Relaxed surfaces of SrZn2As2 (P-3m1)

Miller indices refer to the conventional cell with roughly a = 4.2 Å, c = 7.3 Å. A slab's termination, or an adsorbate's site, needn't be the most stable one. Unless it was free, the lattice is the bulk crystal's, which may come from another functional.

A (10-11) slab (10 As, 5 Sr and 10 Zn atoms), relaxed in r2SCAN:
25
Lattice="4.2145 0 0 2.1072 8.1339 0 0 0 30.3736" pbc="T T F"
Zn 2.107 1.892 8.315
As 4.214 0.66 8.406
Sr 4.214 6.541 8.623
As 2.107 4.248 8.804
Zn 4.214 3.16 9.721
Zn 4.214 0.24 10.92
As 4.214 7.177 11.693
Sr 2.107 4.867 11.929
As 4.214 2.534 12.148
Zn 2.107 1.341 12.889
Zn 4.214 6.728 14.206
As 2.107 5.546 14.984
Sr 4.214 3.221 15.187
As 2.107 0.895 15.39
Zn 2.107 7.847 16.168
Zn 2.107 5.1 17.485
As 4.214 3.907 18.225
Sr 2.107 1.574 18.445
As 2.107 7.399 18.681
Zn 4.214 6.202 19.454
Zn 4.214 3.282 20.653
As 2.107 2.194 21.57
Sr 2.107 8.034 21.751
As 4.214 5.782 21.967
Zn 2.107 4.55 22.059

A (0001) slab (4 As, 2 Sr and 4 Zn atoms), relaxed in r2SCAN:
10
Lattice="4.2145 0 0 -2.1072 3.6499 0 0 0 28.0678" pbc="T T F"
Zn 2.107 1.217 7.945
As 0 2.433 8.287
Sr 0 0 10.399
As 2.107 1.217 12.376
Zn 0 2.433 13.094
Zn 2.107 1.217 14.974
As 0 2.433 15.692
Sr 0 0 17.669
As 2.107 1.217 19.781
Zn 0 2.433 20.123

A (10-12) slab (12 As, 6 Sr and 12 Zn atoms), relaxed in r2SCAN:
30
Lattice="4.2145 0 0 0 10.3017 0 0 0 29.3638" pbc="T T F"
As 2.107 2.862 7.665
Sr 0 5.081 8.106
Zn 0 1.803 8.223
As 2.107 7.337 8.69
Zn 0 8.508 8.94
As 0 0.265 10.247
Zn 2.107 9.227 10.705
Sr 2.107 2.591 10.812
Zn 2.107 6.171 10.956
As 0 4.83 11.329
As 2.107 7.983 12.869
Zn 0 6.605 13.191
Sr 0 10.263 13.407
Zn 0 3.602 13.567
As 2.107 2.227 13.928
As 0 5.402 15.435
Zn 2.107 4.026 15.797
Sr 2.107 7.667 15.957
Zn 2.107 1.023 16.172
As 0 9.947 16.495
As 2.107 2.799 18.035
Zn 0 1.458 18.408
Sr 0 5.038 18.552
Zn 0 8.704 18.659
As 2.107 7.364 19.117
Zn 2.107 9.423 20.424
As 0 0.292 20.673
Zn 2.107 5.826 21.141
Sr 2.107 2.548 21.258
As 0 4.767 21.699

A (20-21) slab (24 As, 12 Sr and 24 Zn atoms), relaxed in r2SCAN:
60
Lattice="8.429 0 0 2.1072 14.9893 0 0 0 26.02" pbc="T T F"
Sr 2.111 14.731 7.755
As 4.222 12.792 8.341
As 8.422 12.797 8.324
Zn 4.199 10.397 8.37
Zn 8.443 10.4 8.362
As 2.106 9.178 8.709
As 6.322 9.218 8.707
Sr 4.223 7.078 9.416
Sr 8.419 7.103 9.44
Zn 6.328 12.031 9.42
Zn 2.1 11.907 9.469
Zn 2.123 2.492 10.132
Zn 6.304 2.486 10.143
As 2.107 4.888 10.091
As 6.322 4.882 10.095
As 8.431 1.295 10.441
As 4.21 1.326 10.525
Zn 8.431 4.088 11.233
Zn 6.311 9.379 11.235
Sr 4.241 14.082 11.213
Sr 8.402 14.079 11.21
Zn 4.212 3.996 11.261
Zn 2.116 9.371 11.251
As 2.109 11.868 11.99
As 6.319 11.866 11.962
As 4.217 8.353 12.246
As 8.426 8.398 12.29
Zn 8.431 10.894 12.94
Sr 2.119 6.164 13.008
Sr 6.31 6.159 13.012
Zn 4.212 10.861 12.961
Zn 8.427 1.429 13.08
Zn 4.217 1.462 13.059
As 8.432 3.925 13.73
As 4.212 3.97 13.774
As 6.32 0.455 14.03
As 2.11 0.457 14.058
Zn 2.118 2.945 14.785
Zn 6.313 2.952 14.769
Zn 8.427 8.235 14.787
Zn 4.217 8.327 14.759
Sr 2.134 13.233 14.81
Sr 6.295 13.23 14.807
As 4.219 10.998 15.495
As 8.427 11.028 15.579
As 2.107 7.442 15.925
As 6.322 7.435 15.929
Zn 2.125 9.837 15.877
Zn 6.306 9.831 15.888
Zn 2.101 0.292 16.6
Zn 6.329 0.416 16.551
Sr 4.206 5.245 16.604
Sr 8.439 5.22 16.58
As 2.107 3.105 17.313
As 6.323 3.145 17.311
Zn 4.23 1.926 17.65
Zn 8.414 1.923 17.658
As 2.114 14.516 17.696
As 6.315 14.52 17.679
Sr 8.425 12.581 18.265
